Relaxed surfaces of LuAlTeO6 (P312)

Miller indices refer to the conventional cell with roughly a = 5.0 Å, c = 4.7 Å. A slab's termination, or an adsorbate's site, needn't be the most stable one. Unless it was free, the lattice is the bulk crystal's, which may come from another functional.

A (10-11) slab (4 Al, 4 Lu, 24 O and 4 Te atoms), relaxed in r2SCAN with the first 15 atoms held:
36
Lattice="5.0005 0 0 2.5002 6.4541 0 0 0 27.1701" pbc="T T F"
O 6.811 6.096 11.09
Al 2.5 4.354 11.448
O 3.398 2.692 11.717
Lu 2.5 0.643 11.983
O 4.088 5.053 12.242
Te 5 3.385 12.518
O 0.69 1.631 12.89
O 6.603 4.251 13.128
O 3.413 0.588 14.042
O 4.311 3.19 14.301
Al 5 1.448 14.659
O 3.398 6.241 14.928
Lu 2.5 4.191 15.194
O 1.587 2.148 15.453
Te 2.5 0.48 15.729
O 3.527 6.381 7.695
O 1.751 2.507 7.938
Al 2.405 0.941 8.414
O 5.871 5.643 8.476
Lu 5.172 3.507 8.798
O 4.087 1.518 8.971
Te 2.502 6.261 9.255
O 3.168 4.501 9.69
O 1.558 0.697 10.052
O 5.922 3.482 10.853
O 5.732 5.212 16.192
O 4.111 1.37 16.349
O 3.469 4.159 17.246
O 1.826 0.349 17.535
Al 5.044 5.08 17.978
Lu 4.923 1.322 18.302
O 5.915 3.356 18.314
O 6.619 5.735 18.763
Te 2.635 4.024 18.934
O 3.275 2.31 19.361
O 4.086 5.029 19.586

A (11-22) slab (6 Al, 6 Lu, 36 O and 6 Te atoms), relaxed in r2SCAN:
54
Lattice="6.9214 0 0 0 8.6611 0 0 0 26.3569" pbc="T T F"
O 6.475 8.622 7.715
O 1.667 1.584 8.5
O 1.702 7.157 8.566
Te 6.804 1.328 8.938
Lu 3.125 8.537 8.914
Al 0.012 7.28 8.959
O 4.905 1.62 9.09
O 4.926 7.116 9.126
O 4.508 4.334 9.318
O 6.81 2.878 10.073
O 6.819 5.812 10.079
O 0.052 0.001 10.269
Al 4.89 2.931 10.437
Te 4.902 5.752 10.455
Lu 1.463 4.377 10.69
O 3.022 2.764 10.884
O 3.026 5.917 10.947
O 2.921 8.638 11.086
O 5.209 4.318 11.737
O 5.021 1.599 11.886
O 5.032 7.049 11.92
Te 3.145 1.465 12.276
Al 3.167 7.195 12.303
Lu 6.525 8.647 12.442
O 1.261 1.566 12.659
O 1.275 7.105 12.68
O 1.082 4.331 12.823
O 3.425 0 13.534
O 3.232 2.774 13.677
O 3.247 5.896 13.698
Lu 4.904 4.316 13.915
Al 1.34 2.864 14.054
Te 1.362 5.795 14.081
O 6.397 2.718 14.437
O 6.408 5.929 14.471
O 6.22 8.649 14.62
O 1.586 4.308 15.271
O 1.481 1.586 15.41
O 1.486 7.095 15.473
Lu 3.044 0.047 15.667
Te 6.527 1.421 15.902
Al 6.539 7.261 15.92
O 4.455 4.331 16.088
O 4.609 1.481 16.278
O 4.619 7.208 16.284
O 0 0.003 17.039
O 6.503 2.786 17.231
O 6.524 5.951 17.267
Al 4.495 2.949 17.398
Lu 1.382 4.206 17.442
Te 4.625 5.659 17.419
O 2.805 2.827 17.791
O 2.84 5.914 17.857
O 4.954 4.291 18.642

A (10-10) slab (3 Al, 3 Lu, 18 O and 3 Te atoms), relaxed in r2SCAN with the first 9 atoms held:
27
Lattice="4.7855 0 0 0 5.0005 0 0 0 26.7972" pbc="T T F"
Al 2.393 0 11.951
O 1.341 1.587 12.07
O 3.444 3.413 12.07
O 3.444 0.897 13.265
O 1.341 4.103 13.265
Te 2.393 2.5 13.394
Lu 0 0 14.838
O 1.341 1.81 14.847
O 3.444 3.19 14.847
O 3.29 1.031 7.673
O 1.496 3.97 7.673
Al 2.393 2.5 7.981
Te 2.393 0 9.006
O 1.237 1.56 8.995
O 3.549 3.441 8.995
O 3.413 0.721 10.492
O 1.372 4.279 10.492
Lu 0 2.5 10.566
Al 2.393 2.5 16.253
O 3.431 0.906 16.425
O 1.355 4.094 16.425
O 1.336 1.593 17.547
O 3.45 3.408 17.547
Te 2.393 0 17.834
Lu 0 2.5 18.813
O 3.477 0.813 19.142
O 1.308 4.188 19.142

A (2-1-12) slab (6 Al, 6 Lu, 36 O and 6 Te atoms), relaxed in r2SCAN:
54
Lattice="6.9214 0 0 0 8.6611 0 0 0 24.4486" pbc="T T F"
O 0.657 4.32 7.455
O 0.285 1.724 7.754
O 0.12 6.727 7.775
O 3.087 1.554 7.92
O 3.058 4.292 7.914
Te 1.771 2.825 8.035
Al 1.76 5.792 8.03
O 3.012 6.968 7.972
Lu 5.313 4.513 8.1
O 5.554 0.011 9.262
Lu 3.316 8.461 9.339
Al 6.745 1.455 9.544
O 5.432 2.881 9.452
O 5.327 5.912 9.596
Te 6.778 7.221 9.578
O 1.082 0.011 9.8
O 1.281 2.833 9.841
O 1.226 5.837 9.828
O 3.722 4.37 11.08
O 3.592 1.592 11.177
O 3.58 7.098 11.229
O 6.351 1.595 11.394
Te 4.946 2.916 11.358
Al 4.958 5.802 11.445
Lu 1.49 4.384 11.474
O 6.361 7.118 11.46
O 6.179 4.361 11.665
O 1.941 0.031 12.783
Lu 6.63 0.053 12.974
Al 3.162 1.471 13.004
O 1.759 2.787 12.989
O 1.769 5.926 13.055
Te 3.174 7.246 13.09
O 4.54 2.767 13.22
O 4.528 5.922 13.272
O 4.398 0.039 13.369
O 6.894 1.506 14.621
O 0.117 4.341 14.649
O 6.839 7.164 14.607
O 2.793 1.581 14.852
Te 1.342 2.89 14.871
Al 1.374 5.785 14.904
O 2.688 7.211 14.996
Lu 4.804 4.13 15.109
O 2.566 4.342 15.186
Lu 2.807 0.182 16.349
Al 6.36 1.462 16.418
Te 6.349 7.155 16.413
O 5.108 2.637 16.476
O 5.033 5.884 16.528
O 5.062 8.623 16.534
O 1.078 2.396 16.674
O 0.913 6.055 16.694
O 0.542 8.65 16.993

A (20-21) slab (6 Al, 6 Lu, 36 O and 6 Te atoms), relaxed in r2SCAN with the first 23 atoms held:
54
Lattice="5.0005 0 0 2.5002 10.5052 0 0 0 27.6332" pbc="T T F"
O 1.603 6.361 11.548
Lu 2.5 2.575 11.561
O 5.913 9.298 11.565
Al 2.5 10.305 11.89
O 5.69 3.793 12.122
O 1.587 0.708 12.432
O 3.398 8.805 12.654
O 4.311 5.709 12.989
Te 5 9.71 13.205
O 4.103 0.216 13.521
O 3.413 3.152 13.538
Lu 2.5 6.935 13.534
Al 5 4.16 13.863
O 5.69 8.153 14.095
O 1.587 5.068 14.405
O 0.897 2.66 14.627
O 4.311 10.069 14.962
Te 2.5 3.565 15.178
Lu 5 0.79 15.507
O 4.103 4.576 15.494
O 3.413 7.512 15.511
Al 5 8.52 15.835
O 3.19 2.008 16.068
O 1.059 0.613 7.612
Al 2.522 1.332 8.254
O 3.996 2.272 8.34
O 5.962 10.361 8.665
O 1.799 7.369 8.996
Te 5.024 0.907 9.191
O 5.993 4.885 9.624
O 1.587 1.969 9.654
Lu 5.246 8.532 9.654
Al 2.413 6.026 9.945
O 3.22 9.896 10.146
O 4.074 6.796 10.356
O 3.38 4.436 10.635
O 4.276 1.298 10.96
Te 5.003 5.297 11.156
O 6.573 9.425 16.431
O 5.889 7.009 16.634
O 1.866 3.974 16.945
Te 2.493 7.868 17.237
Lu 4.926 5.189 17.324
O 4.079 8.976 17.429
O 1.057 1.364 17.485
Al 2.621 2.516 17.845
O 3.309 6.38 18.019
O 4.21 3.354 18.413
O 3.521 1.016 18.641
O 6.724 8.409 18.895
Te 5.237 1.817 19.115
Lu 5.073 9.704 19.066
O 1.699 2.941 19.433
O 0.845 0.307 20.055
